Relaxed point defects in GaN (P42/mnm)

Each is one defect in a periodic cell, named by the atoms that it adds and removes. Nearby atoms may have rearranged, and its site needn't be the most stable one. Unless it was free, the lattice is the bulk crystal's, which may come from another functional.

Ga in place of one N atom (Ga33N31, charge +3, atomic moments summing to 0.7 μB), loosely relaxed in r2SCAN:
64
Lattice="5.4681 5.4681 -6.365 5.4681 -5.4681 -6.365 -5.4681 5.4681 -6.365" pbc="T T T"
N 4.401 4.462 -17.496
Ga 6.329 4.409 -17.423
Ga 4.378 6.392 -17.446
Ga 3.669 3.719 -15.876
N 4.433 4.483 -14.309
Ga 6.415 4.51 -14.313
Ga 2.195 0.598 -12.73
N 3.741 1.718 -12.731
Ga 7.242 1.802 -12.731
Ga 0.482 2.424 -12.727
Ga 3.629 3.729 -12.733
N 7.172 3.755 -12.73
Ga 1.812 7.28 -12.731
N 0.98 1.038 -11.215
N 4.431 4.483 -11.156
Ga 0.973 4.587 -11.16
N 0.992 6.569 -11.164
Ga 6.45 -0.964 -11.121
N 4.475 -0.941 -11.13
Ga 4.58 1.04 -11.1
N 6.54 1.016 -11.14
N -1.02 4.543 -11.141
Ga 6.414 4.51 -11.149
Ga -1.001 6.514 -11.141
Ga 1.748 1.767 -9.574
N 3.728 1.763 -9.562
Ga 3.669 3.719 -9.587
N 1.705 3.751 -9.604
Ga 1.78 7.258 -9.551
N 1.729 -1.708 -9.526
Ga 3.721 -1.703 -9.548
N 7.173 -1.717 -9.493
N -1.724 1.781 -9.531
Ga 7.247 1.791 -9.546
Ga -1.749 3.766 -9.547
N -1.74 7.231 -9.534
N 4.453 -0.927 -7.954
Ga -0.98 0.995 -7.954
N 0.988 1.012 -7.98
Ga 4.468 1.044 -7.956
Ga 6.328 4.409 -8.036
N -0.993 4.527 -7.966
Ga 0.982 4.503 -7.975
N 4.4 4.463 -7.966
Ga 4.378 6.393 -8.016
Ga -0.888 6.508 -7.996
N 1.072 6.483 -7.957
Ga 6.448 -0.878 -7.935
N 6.46 1.104 -7.933
N 3.852 -3.652 -6.366
Ga 3.62 -1.583 -6.365
N -1.72 1.783 -6.366
Ga 1.725 1.752 -6.365
N 3.703 1.756 -6.366
Ga -1.602 3.703 -6.365
N 1.688 3.736 -6.366
Ga 3.645 3.705 -6.366
N -3.66 4.008 -6.365
Ga -0.98 0.995 -4.778
N 0.987 1.012 -4.75
N 1.727 -1.706 -3.204
N -1.724 1.78 -3.201
Ga 1.747 1.768 -3.157
N 0.98 1.042 -1.513

Ga in place of one N atom (Ga33N31, charge +1, atomic moments summing to 0.7 μB), loosely relaxed in r2SCAN:
64
Lattice="5.4681 5.4681 -6.365 5.4681 -5.4681 -6.365 -5.4681 5.4681 -6.365" pbc="T T T"
N 4.464 4.491 -17.563
Ga 6.433 4.424 -17.489
Ga 3.765 3.713 -15.981
N 7.209 3.698 -15.904
N 4.512 4.521 -14.416
Ga 6.436 4.494 -14.363
Ga 1.797 4.695 -14.214
Ga 1.811 1.454 -12.754
Ga 3.661 3.833 -12.801
Ga 7.246 1.74 -12.742
N 3.696 1.821 -12.717
N 7.004 3.701 -12.712
Ga 1.792 7.23 -12.7
N 1.726 9.189 -12.724
N 6.493 0.983 -11.167
N 4.451 -0.97 -11.095
Ga 6.43 -0.986 -11.121
N 1.05 0.912 -11.099
Ga -0.936 0.999 -11.131
Ga 4.509 1.013 -11.126
Ga 0.867 4.484 -11.113
N 4.38 4.501 -11.147
Ga 6.336 4.483 -11.096
N -1.185 4.581 -11.051
Ga -0.973 6.515 -11.12
N 0.999 6.469 -11.129
N 7.239 -1.724 -9.554
Ga 7.25 1.745 -9.593
N -1.704 1.774 -9.557
N 1.681 3.698 -9.553
Ga 3.658 3.704 -9.565
N 7.138 3.68 -9.567
Ga 3.716 -1.755 -9.504
Ga 1.798 1.72 -9.538
N 3.781 1.723 -9.512
Ga -1.827 3.754 -9.478
N -1.704 7.241 -9.524
Ga 1.779 7.2 -9.539
Ga -0.921 1.033 -7.972
N 6.541 1.017 -7.963
N 4.41 4.442 -7.97
Ga 6.385 4.36 -7.969
Ga 4.482 6.377 -7.991
Ga 4.582 0.919 -7.938
N 1.045 0.991 -7.948
N -1.035 4.517 -7.915
Ga 0.944 4.467 -7.945
N 1.028 6.446 -7.948
Ga -0.953 6.492 -7.941
N 4.353 -1.04 -7.822
Ga 5.61 -2.288 -6.826
N 3.826 -3.623 -6.377
Ga 1.774 1.738 -6.355
N 3.764 1.73 -6.38
N -1.699 1.765 -6.373
N 1.703 3.71 -6.355
Ga 3.674 3.698 -6.382
Ga -1.757 3.735 -6.329
Ga 3.377 -1.508 -6.226
Ga -0.974 1.009 -4.778
N 1.008 0.987 -4.767
N -1.712 1.739 -3.176
Ga 1.782 1.747 -3.179
N 1.029 0.836 -1.664

Ga in place of one N atom (Ga33N31, charge -1, atomic moments summing to 0.7 μB), relaxed in r2SCAN:
64
Lattice="5.4681 5.4681 -6.365 5.4681 -5.4681 -6.365 -5.4681 5.4681 -6.365" pbc="T T T"
Ga 6.389 4.373 -17.481
N 4.418 4.465 -17.513
Ga 3.665 3.745 -15.896
N 7.189 3.679 -15.906
N 4.549 4.455 -14.363
Ga 4.489 6.421 -14.321
Ga 3.853 3.605 -12.772
Ga 1.886 1.493 -12.69
N 3.877 1.595 -12.731
Ga 7.247 1.763 -12.736
Ga 1.571 3.734 -12.726
Ga 1.703 7.134 -12.733
N 3.697 7.172 -12.736
N 1.687 9.14 -12.727
Ga 6.416 -0.998 -11.2
N 6.499 0.97 -11.156
Ga 4.483 6.418 -11.151
N 4.446 -1.025 -11.148
N 1.028 0.841 -11.088
Ga 4.528 0.95 -11.108
Ga -0.939 0.982 -11.147
N 4.514 4.449 -11.144
N -1.232 4.599 -11.051
Ga -1.064 6.539 -11.12
N 0.904 6.548 -11.077
Ga 0.74 4.555 -10.9
N 7.163 -1.732 -9.657
Ga 3.671 -1.76 -9.571
N -1.725 1.735 -9.552
Ga 1.731 1.753 -9.565
N 3.7 1.775 -9.595
Ga 7.223 1.769 -9.594
Ga 3.658 3.745 -9.586
N 7.159 3.708 -9.552
Ga -1.834 3.722 -9.503
N -1.766 7.247 -9.501
Ga 1.766 7.203 -9.522
N 1.684 3.724 -9.44
Ga 6.329 -0.807 -8.191
Ga 1.026 -0.976 -7.971
N 4.318 -0.891 -8.024
N 1.006 0.997 -7.95
Ga 4.403 1.064 -7.977
N 6.361 1.151 -8.037
Ga 6.38 4.392 -7.963
N 4.412 4.474 -7.966
Ga -0.943 6.415 -7.989
N -1.027 4.443 -7.942
Ga 0.947 4.468 -7.897
N 1.031 6.432 -7.946
N 3.77 -3.693 -6.363
N 1.741 -1.741 -6.369
Ga 3.753 -1.698 -6.361
Ga 1.731 1.751 -6.359
N 3.697 1.78 -6.367
Ga -1.81 3.689 -6.361
N 1.703 3.708 -6.366
Ga 3.662 3.742 -6.373
Ga 1.012 -0.968 -4.775
N 0.998 1.001 -4.766
N -1.716 1.723 -3.183
Ga 1.729 1.761 -3.148
N 1.03 0.882 -1.598
Ga -0.941 0.987 -1.58
